Relaxed structures: Si/Si0.875Sn0.125 on Ge(110)

Each layer is strained to the substrate's lattice, and an alloy is one quasirandom cell.

A superlattice of the two layers (Si120Sn8), relaxed in r2SCAN:
128
Lattice="7.9903 0 0 0 11.3 0 0 0 30.7558" pbc="T T T"
Si 0.018 0.013 0.946
Si 3.989 5.583 0.949
Si 4 0.049 0.982
Si 2.018 4.162 1.01
Si 5.978 4.203 0.969
Si 2.034 9.922 0.977
Si 0.01 5.478 1.092
Si 5.987 10.042 1.121
Si 3.994 7.067 2.828
Si 0.022 1.428 2.859
Si 3.984 1.431 2.899
Si 2.012 2.795 2.924
Si 5.987 2.777 2.864
Si 0.01 7.058 2.868
Si 5.997 8.446 2.872
Si 2.003 8.456 2.854
Si 5.999 4.25 4.741
Si 4.002 5.636 4.74
Si 0.002 11.264 4.742
Si 1.999 4.268 4.774
Si 0 5.643 4.774
Si 1.998 9.881 4.758
Si 5.999 9.872 4.772
Si 4 11.251 4.757
Si 0.002 1.417 6.634
Si 3.997 1.414 6.638
Si 2 2.802 6.645
Si 5.994 2.801 6.634
Si 4 7.07 6.643
Si -0.001 7.071 6.666
Si 1.998 8.447 6.65
Si 5.996 8.449 6.667
Si 1.999 4.239 8.537
Si 5.993 4.24 8.533
Si 0.001 5.62 8.543
Si 3.996 5.623 8.534
Si 1.999 9.895 8.534
Si 5.993 9.899 8.543
Si 0.001 11.278 8.534
Si 3.996 11.279 8.537
Si 3.995 1.42 10.429
Si 7.989 1.42 10.428
Si 1.998 2.799 10.422
Si 5.991 2.801 10.428
Si 3.996 7.069 10.428
Si 7.988 7.068 10.426
Si 1.997 8.451 10.422
Si 5.992 8.454 10.426
Si 1.996 4.243 12.302
Si 5.99 4.239 12.325
Si 3.992 5.624 12.324
Si 7.989 5.622 12.31
Si 1.996 9.898 12.307
Si 5.99 9.897 12.313
Si 3.992 11.279 12.321
Si 7.989 11.279 12.324
Si 0.003 1.42 14.225
Si 3.985 1.418 14.22
Si 1.995 2.815 14.194
Si 5.988 2.793 14.221
Si 0.001 7.072 14.189
Si 3.988 7.072 14.217
Si 5.991 8.441 14.187
Si 1.993 8.459 14.193
Si 1.991 4.267 16.073
Si 5.99 4.263 16.093
Si 4.005 5.635 16.12
Si 7.971 5.64 16.079
Si 1.99 9.879 16.096
Si 5.99 9.889 16.059
Si 4.002 11.251 16.102
Si 7.972 11.263 16.117
Si 1.998 2.706 17.844
Si 4.019 1.448 17.947
Si 1.99 8.364 17.926
Si 7.954 1.445 17.987
Si 5.974 2.852 17.997
Si 4.03 7.083 18.022
Si 7.938 7.079 17.965
Si 5.984 8.524 17.981
Si 7.877 5.605 19.806
Si 5.972 10.07 19.811
Si 4.085 0.184 19.932
Sn 2.011 4.179 19.916
Si 7.898 0.143 19.967
Si 5.959 4.226 19.964
Si 4.08 5.714 19.974
Sn 2.019 9.942 19.954
Sn 0.074 6.981 21.934
Sn 5.888 8.614 21.909
Si 4.028 1.436 21.974
Si 7.951 1.431 21.979
Si 1.992 2.732 22.043
Si 5.99 2.855 21.963
Si 3.936 6.979 21.977
Si 2.127 8.47 22.044
Si 0 0 23.906
Si 4.006 0.023 23.923
Si 2.009 4.19 23.925
Si 5.975 4.226 23.906
Si 3.999 5.596 23.913
Si 2.024 9.907 23.914
Si 7.983 5.502 24.002
Si 5.984 10.025 24.002
Si 2.011 2.707 25.732
Si 1.996 8.373 25.735
Si 4.009 1.457 25.796
Si 7.974 1.452 25.797
Si 5.97 2.83 25.811
Si 4.027 7.082 25.799
Si 7.952 7.069 25.785
Si 5.99 8.515 25.804
Si 4.093 0.152 27.749
Si 7.875 5.632 27.653
Si 5.981 10.04 27.652
Si 7.9 0.126 27.763
Sn 2.009 4.21 27.775
Si 5.967 4.236 27.761
Si 4.09 5.727 27.766
Sn 2.019 9.922 27.788
Si 4.041 1.432 29.773
Si 7.95 1.426 29.767
Si 5.996 2.863 29.756
Sn 0.065 6.983 29.797
Si 3.947 6.975 29.779
Sn 5.887 8.628 29.779
Si 1.998 2.715 29.874
Si 2.13 8.454 29.883
